Relaxed structures: YInO3

The amount of Ga in YInO3 was varied, by putting it in place of one In atom in cells of 40 and 20 atoms. In each cell the atoms and the lattice relaxed.

Ga substituting for In in YInO3 (Pnma), 12.5% Ga, relaxed in HSE06:
40
Lattice="-5.7554 -0.014 -5.4404 5.756 0.0288 -5.441 -0.0303 -8.072 0.0111" pbc="T T T"
O 0.337 -1.92 -10.162
O -1.068 -7.564 -9.263
O -1.13 -4.67 -9.198
Y 0.347 -6.097 -8.328
Y -0.372 -1.968 -8.065
O -3.278 -6.057 -7.392
O 2.462 -6.045 -7.391
O 1.103 -3.371 -7.126
O 1.115 -0.571 -7.137
O -1.791 -3.392 -6.456
O 3.99 -3.383 -6.475
O -1.783 -0.567 -6.469
O 4.047 -0.507 -6.403
O -0.431 -6.056 -6.239
Y -3.29 -1.955 -5.558
Y 2.513 -1.97 -5.561
In -0.015 -4.029 -5.435
In 0 0.007 -5.441
Y -2.542 -6.087 -5.309
Y 3.26 -6.102 -5.313
O 0.401 -2.001 -4.632
O -4.077 -7.55 -4.467
O 1.753 -7.491 -4.401
O -4.02 -4.675 -4.396
O 1.761 -4.665 -4.414
O -1.145 -7.486 -3.733
O -1.132 -4.686 -3.744
O -2.492 -2.012 -3.479
O 3.248 -2 -3.478
Y 0.343 -6.089 -2.805
In -2.893 -4.043 -2.715
In 2.863 -4.022 -2.715
In -2.878 -0.007 -2.72
In 2.878 0.014 -2.721
Y -0.377 -1.961 -2.542
O 1.1 -3.387 -1.673
O 1.039 -0.494 -1.607
O -0.367 -6.137 -0.709
In -0.015 -4.036 0.006
Ga 0 0 0

Ga substituting for In in YInO3 (Pnma), 12.5% Ga, relaxed in PBEsol:
40
Lattice="-5.7644 -0.0154 -5.4293 5.7651 0.0284 -5.43 -0.0311 -8.05 0.0097" pbc="T T T"
O 0.339 -1.915 -10.133
O -1.063 -7.55 -9.235
O -1.133 -4.674 -9.176
Y 0.357 -6.087 -8.315
Y -0.385 -1.961 -8.047
O -3.29 -6.04 -7.363
O 2.458 -6.028 -7.362
O 1.103 -3.35 -7.116
O 1.108 -0.568 -7.135
O 3.995 -3.36 -6.458
O -1.794 -3.368 -6.441
O -1.793 -0.564 -6.443
O 4.046 -0.503 -6.378
O -0.44 -6.039 -6.24
Y 2.505 -1.96 -5.556
Y -3.307 -1.948 -5.55
In -0.015 -4.019 -5.425
In 0 0.006 -5.43
Y -2.536 -6.077 -5.293
Y 3.277 -6.089 -5.299
O 0.41 -1.998 -4.609
O -4.077 -7.534 -4.472
O 1.763 -7.473 -4.407
O -4.025 -4.677 -4.391
O 1.763 -4.669 -4.409
O -1.138 -7.469 -3.714
O -1.134 -4.687 -3.733
O -2.489 -2.009 -3.487
O 3.26 -1.997 -3.486
Y 0.354 -6.076 -2.803
In -2.898 -4.033 -2.71
In 2.867 -4.011 -2.71
In -2.882 -0.008 -2.715
In 2.883 0.014 -2.715
Y -0.388 -1.951 -2.535
O 1.103 -3.363 -1.673
O 1.032 -0.487 -1.615
O -0.37 -6.122 -0.716
In -0.016 -4.025 0.005
Ga 0 0 0

Ga substituting for In in YInO3 (Pnma), 12.5% Ga, relaxed in r2SCAN:
40
Lattice="-5.7813 -0.0154 -5.4514 5.7824 0.0254 -5.4525 -0.0291 -8.0497 0.0076" pbc="T T T"
O 0.33 -1.914 -10.194
O -1.066 -7.557 -9.278
O -1.126 -4.649 -9.207
Y 0.356 -6.085 -8.344
Y -0.379 -1.966 -8.091
O -3.286 -6.043 -7.412
O 2.48 -6.031 -7.41
O 1.102 -3.372 -7.152
O 1.113 -0.562 -7.163
O -1.807 -3.397 -6.459
O 4.002 -3.391 -6.479
O -1.796 -0.561 -6.473
O 4.063 -0.503 -6.409
O -0.427 -6.041 -6.252
Y -3.31 -1.955 -5.566
Y 2.519 -1.971 -5.57
In 0.001 0.005 -5.452
In -0.014 -4.02 -5.448
Y -2.547 -6.069 -5.326
Y 3.282 -6.085 -5.33
O 0.399 -1.999 -4.644
O -4.091 -7.537 -4.487
O 1.768 -7.479 -4.424
O -4.03 -4.649 -4.417
O 1.779 -4.643 -4.437
O -1.141 -7.478 -3.734
O -1.13 -4.668 -3.744
O -2.508 -2.009 -3.486
O 3.258 -1.997 -3.484
Y 0.351 -6.074 -2.805
In -2.905 -4.033 -2.722
In 2.877 -4.012 -2.722
In -2.891 -0.008 -2.726
In 2.891 0.013 -2.726
Y -0.384 -1.955 -2.553
O 1.098 -3.391 -1.69
O 1.038 -0.483 -1.619
O -0.358 -6.126 -0.702
In -0.015 -4.025 0.004
Ga 0 0 0

Ga substituting for In in YInO3 (Pnma), 25% Ga, relaxed in HSE06:
20
Lattice="0.0006 -0.0088 5.4005 5.7223 0.0394 0.0007 0.0558 8.0303 -0.0132" pbc="T T T"
Ga 0 0 0
In 0.028 4.015 -0.007
Y 3.268 1.942 0.116
O 0.387 6.12 0.719
O 1.702 0.516 0.967
O 1.776 3.377 1.016
O 4.674 0.515 1.598
O 4.633 3.371 1.662
O 3.267 6.054 1.954
Y 0.378 1.917 2.559
In 2.861 0.015 2.701
In 2.889 4.03 2.694
Y 5.4 6.144 2.829
O 2.512 2.007 3.434
O 1.145 4.69 3.726
O 1.104 7.546 3.79
O 4.003 4.684 4.372
O 4.077 7.545 4.421
O 5.392 1.941 4.669
Y 2.511 6.119 5.272

Ga substituting for In in YInO3 (Pnma), 25% Ga, relaxed in PBEsol:
20
Lattice="0.0005 -0.0071 5.388 5.73 0.039 0.0005 0.0554 8.0156 -0.0107" pbc="T T T"
Ga 0 0 0
In 0.028 4.008 -0.005
Y 3.283 1.932 0.122
O 0.39 6.109 0.728
O 1.711 0.511 0.951
O 1.776 3.351 1.014
O 4.69 0.508 1.606
O 4.636 3.347 1.661
O 3.278 6.041 1.935
Y 0.389 1.91 2.551
In 2.865 0.016 2.694
In 2.893 4.024 2.689
Y 5.397 6.138 2.827
O 2.508 2.006 3.443
O 1.15 4.701 3.717
O 1.095 7.539 3.772
O 4.01 4.696 4.363
O 4.075 7.537 4.427
O 5.396 1.939 4.65
Y 2.503 6.116 5.256

Ga substituting for In in YInO3 (Pnma), 25% Ga, relaxed in r2SCAN:
20
Lattice="0.0006 -0.0058 5.4103 5.7459 0.0374 0.0007 0.0532 8.0151 -0.0087" pbc="T T T"
Ga 0 0 0
In 0.027 4.008 -0.004
Y 3.285 1.941 0.116
O 0.379 6.111 0.716
O 1.71 0.511 0.962
O 1.789 3.385 1.009
O 4.699 0.506 1.607
O 4.658 3.374 1.678
O 3.273 6.041 1.962
Y 0.384 1.915 2.57
In 2.873 0.016 2.706
In 2.9 4.023 2.701
Y 5.416 6.131 2.832
O 2.526 2.005 3.441
O 1.142 4.673 3.725
O 1.101 7.541 3.795
O 4.01 4.662 4.393
O 4.09 7.535 4.44
O 5.421 1.935 4.686
Y 2.514 6.105 5.287
